Relaxed structures from a DFT study of the gas-phase reaction Al(CH3CH(CH3)O)(CH3)2 + B(OH)(OSiH3)2 → Al(OB(OSiH3)2)(CH3)2 + CH3CH(CH3)OH; second reactant: a molecular model of boron's hydroxyl, surface modeled: silica

They can include metastable forms and fragments. Learned potentials proposed many of the starting structures.

A free molecule (1 Al, 1 B, 2 C, 12 H, 3 O and 2 Si atoms, singlet), relaxed in ωB97X-D3(BJ):
21
pbc="F F F"
Al -0.512 -0.36 1.071
C -2.342 0.021 1.607
H -2.408 0.338 2.662
H -2.973 -0.879 1.504
H -2.801 0.808 0.986
C 0.833 -1.228 2.18
H 0.697 -2.324 2.177
H 1.858 -1.034 1.822
H 0.776 -0.901 3.232
O -0.168 -0.296 -0.626
B 0.57 0.463 -1.461
O 0.705 0.165 -2.789
Si 0.011 -1.13 -3.549
H 0.478 -2.406 -2.949
H -1.47 -1.059 -3.467
H 0.432 -1.068 -4.969
O 1.229 1.603 -1.002
Si 1.291 2.194 0.513
H 2.565 1.862 1.187
H 0.19 1.58 1.351
H 1.038 3.651 0.518

The products' complex (1 Al, 1 B, 5 C, 20 H, 4 O and 2 Si atoms, singlet), relaxed in ωB97X-D3(BJ):
33
pbc="F F F"
Al 1.086 0.367 0.992
C 2.995 0.64 0.674
H 3.204 0.887 -0.381
H 3.386 1.476 1.281
H 3.601 -0.247 0.928
C 0.427 -0.357 2.695
H 0.939 -1.282 3.014
H 0.581 0.378 3.505
H -0.656 -0.571 2.672
C -0.382 -2.962 -1.303
H -1.359 -2.495 -1.508
H 0.252 -2.857 -2.196
H -0.554 -4.033 -1.118
C 0.289 -2.327 -0.096
H -0.362 -2.419 0.79
C 1.656 -2.91 0.211
H 2.112 -2.413 1.08
H 1.563 -3.982 0.44
H 2.328 -2.788 -0.652
O 0.472 -0.909 -0.354
O 0.073 1.691 0.392
H -0.338 -0.51 -0.757
B -0.987 1.813 -0.396
O -1.494 0.706 -1.11
Si -2.814 0.784 -2.122
H -2.985 -0.597 -2.642
H -4.028 1.186 -1.375
H -2.564 1.712 -3.249
O -1.67 2.996 -0.59
Si -1.266 4.43 0.142
H 0.098 4.855 -0.254
H -2.256 5.429 -0.33
H -1.35 4.306 1.618

The reactants' complex (1 Al, 1 B, 5 C, 20 H, 4 O and 2 Si atoms, singlet), relaxed in ωB97X-D3(BJ):
33
pbc="F F F"
Al 0.596 1.715 -0.475
C 1.143 1.953 -2.327
H 1.898 2.75 -2.437
H 1.572 1.03 -2.751
H 0.287 2.239 -2.963
C -0.123 3.146 0.642
H -0.562 2.754 1.575
H 0.663 3.866 0.93
H -0.904 3.733 0.127
C -2.374 0.625 -1.109
H -2.236 1.69 -0.859
H -2.013 0.451 -2.134
H -3.453 0.414 -1.08
C -1.634 -0.27 -0.127
H -1.968 -0.055 0.902
C -1.811 -1.751 -0.427
H -1.272 -2.372 0.301
H -2.879 -2.015 -0.384
H -1.432 -1.983 -1.434
O -0.238 0.077 -0.196
O 1.815 0.675 0.519
H 2.212 0.996 1.335
B 0.791 -0.472 0.8
O 0.325 -0.397 2.132
Si 0.312 -1.639 3.207
H -0.287 -1.111 4.459
H -0.516 -2.775 2.725
H 1.684 -2.13 3.5
O 1.299 -1.737 0.433
Si 2.094 -2.226 -0.91
H 3.524 -1.819 -0.868
H 2.012 -3.707 -0.969
H 1.477 -1.655 -2.138
